Relaxed structures: F-43m ZnSe(110) on Fm-3m Rb2Se(110)

2 cells of ZnSe(110) on 1 of Rb2Se(110), with [001] along [1-10]; the film is strained by +0.1% and +0.1% in the plane and +0.0% along its normal. The learned potential PET-MAD placed the film on the substrate, for up to three pairs of terminations. DFT then relaxed up to 6 Å on each side of the interface, with the rest of the substrate held and the rest of the film rigid, and the same atoms of each slab alone.

The interface (14 Rb, 27 Se and 20 Zn atoms), relaxed in r2SCAN+rVV10:
61
Lattice="5.6517 0 0 0 7.9927 0 0 0 50.4" pbc="T T F"
Rb 2.819 1.882 6.523
Rb 2.82 6.105 6.522
Se 5.64 7.99 6.729
Se 2.818 3.995 9.279
Rb 5.649 2.016 9.427
Rb 5.647 5.972 9.432
Se 0 0 12.208
Rb 2.826 1.998 12.208
Rb 2.826 5.994 12.208
Rb 0 1.998 15.034
Se 2.826 3.996 15.034
Rb 0 5.994 15.034
Se 0 0 17.86
Rb 2.826 1.998 17.86
Rb 2.826 5.994 17.86
Rb 5.529 2.105 20.536
Se 2.793 3.993 20.652
Rb 0.033 5.998 20.722
Rb 2.375 1.33 22.821
Se 5.138 7.98 23.326
Rb 3.932 4.778 23.995
Zn 0.194 0.404 25.576
Se 1.666 2.483 25.746
Se 1.763 6.485 25.777
Zn 0.72 4.512 26.496
Se 4.547 0.477 27.704
Zn 3.058 2.384 27.742
Zn 3.074 6.549 27.794
Se 4.427 4.464 27.858
Zn 0.239 0.481 29.758
Se 1.676 2.463 29.777
Zn 0.268 4.463 29.82
Se 1.66 6.477 29.796
Se 4.489 0.475 31.778
Zn 3.077 2.473 31.778
Se 4.489 4.471 31.778
Zn 3.077 6.469 31.778
Zn 0.251 0.475 33.773
Se 1.664 2.473 33.773
Zn 0.251 4.471 33.773
Se 1.664 6.469 33.773
Se 4.489 0.475 35.769
Zn 3.077 2.473 35.769
Se 4.489 4.471 35.769
Zn 3.077 6.469 35.769
Zn 0.251 0.475 37.764
Se 1.664 2.473 37.764
Zn 0.251 4.471 37.764
Se 1.664 6.469 37.764
Zn 3.088 2.479 39.733
Zn 3.088 6.475 39.733
Se 4.505 0.48 39.774
Se 4.505 4.476 39.774
Se 1.657 2.482 41.728
Se 1.657 6.478 41.728
Zn 0.239 0.484 41.828
Zn 0.239 4.481 41.828
Zn 3.489 2.483 43.263
Zn 3.489 6.479 43.263
Se 4.611 0.484 43.894
Se 4.611 4.481 43.894

The strained slab of F-43m ZnSe(110) alone (20 Se and 20 Zn atoms), relaxed in r2SCAN+rVV10:
40
Lattice="5.6517 0 0 0 7.9927 0 0 0 32" pbc="T T F"
Se 1.788 2.482 6.876
Se 1.788 6.477 6.877
Zn 0.668 0.483 7.508
Zn 0.668 4.48 7.507
Zn 3.069 2.479 8.943
Zn 3.068 6.477 8.942
Se 4.488 0.481 9.044
Se 4.488 4.478 9.044
Zn 0.267 0.478 11.038
Se 1.684 2.476 10.998
Zn 0.266 4.475 11.039
Se 1.684 6.472 10.998
Se 4.492 0.472 13.008
Zn 3.079 2.47 13.008
Se 4.492 4.469 13.008
Zn 3.079 6.467 13.008
Zn 0.253 0.472 15.003
Se 1.666 2.47 15.003
Zn 0.253 4.469 15.003
Se 1.666 6.467 15.003
Se 4.492 0.472 16.999
Zn 3.079 2.47 16.999
Se 4.492 4.469 16.999
Zn 3.079 6.467 16.999
Zn 0.253 0.472 18.994
Se 1.666 2.47 18.994
Zn 0.253 4.469 18.994
Se 1.666 6.467 18.994
Se 4.507 0.478 21.004
Zn 3.09 2.477 20.963
Se 4.507 4.474 21.004
Zn 3.09 6.473 20.963
Se 1.659 2.48 22.958
Se 1.659 6.476 22.958
Zn 0.241 0.482 23.058
Zn 0.241 4.478 23.058
Zn 3.491 2.48 24.493
Zn 3.491 6.477 24.493
Se 4.613 0.482 25.124
Se 4.613 4.478 25.124
